Relaxed structures from a DFT study of gaseous Mo(iPrCp); name: (isopropylcyclopentadienyl)molybdenum

They can include metastable forms and fragments. An ion may have rearranged or come apart. Learned potentials proposed many of the starting structures.

The neutral form of Mo(iPrCp) (8 C, 11 H and 1 Mo atoms, sextet), relaxed in ωB97X-D3(BJ):
20
pbc="F F F"
Mo -2.077 -1.6 0.14
C -0.758 -0.255 1.607
C -0.239 -0.186 0.268
C -0.141 1.075 -0.564
C -0.208 0.8 -2.068
C 1.142 1.837 -0.199
C 0.372 -1.452 -0.007
C 0.202 -2.284 1.129
C -0.484 -1.545 2.128
H -1.236 0.57 2.136
H -1.002 1.71 -0.293
H 0.644 0.181 -2.396
H -0.17 1.742 -2.637
H -1.136 0.27 -2.334
H 1.179 2.059 0.879
H 2.031 1.235 -0.449
H 1.207 2.789 -0.751
H 0.892 -1.722 -0.926
H 0.543 -3.317 1.218
H -0.761 -1.908 3.119

The cation of Mo(iPrCp) (8 C, 11 H and 1 Mo atoms, charge +1, triplet), relaxed in ωB97X-D3(BJ):
20
pbc="F F F"
Mo -1.021 -1.459 -0.496
C -1.156 -0.375 1.376
C 0 0.006 0.589
C 0.047 1.222 -0.326
C -0.682 0.779 -1.615
C 1.459 1.728 -0.605
C 0.887 -1.137 0.507
C 0.268 -2.199 1.235
C -0.966 -1.741 1.757
H -1.978 0.271 1.684
H -0.542 2.026 0.143
H -0.114 -0.032 -2.139
H -0.779 1.574 -2.37
H -1.748 0.483 -1.411
H 1.968 1.995 0.332
H 2.067 0.967 -1.121
H 1.429 2.623 -1.245
H 1.865 -1.181 0.029
H 0.666 -3.21 1.34
H -1.671 -2.342 2.335

The anion of Mo(iPrCp) (8 C, 11 H and 1 Mo atoms, charge -1, septet), relaxed in ωB97X-D3(BJ):
20
pbc="F F F"
Mo 1.835 -2.016 0.69
C 0.026 -1.167 -0.916
C 0.375 -0.058 -0.092
C -0.538 0.709 0.84
C -1.507 -0.201 1.601
C -1.305 1.801 0.075
C 1.717 0.299 -0.408
C 2.194 -0.583 -1.419
C 1.149 -1.492 -1.731
H -0.94 -1.675 -0.935
H 0.107 1.21 1.584
H -0.957 -0.973 2.162
H -2.19 -0.716 0.906
H -2.125 0.381 2.308
H -1.93 2.408 0.755
H -1.964 1.345 -0.683
H -0.608 2.473 -0.451
H 2.274 1.122 0.046
H 3.189 -0.568 -1.866
H 1.196 -2.3 -2.464
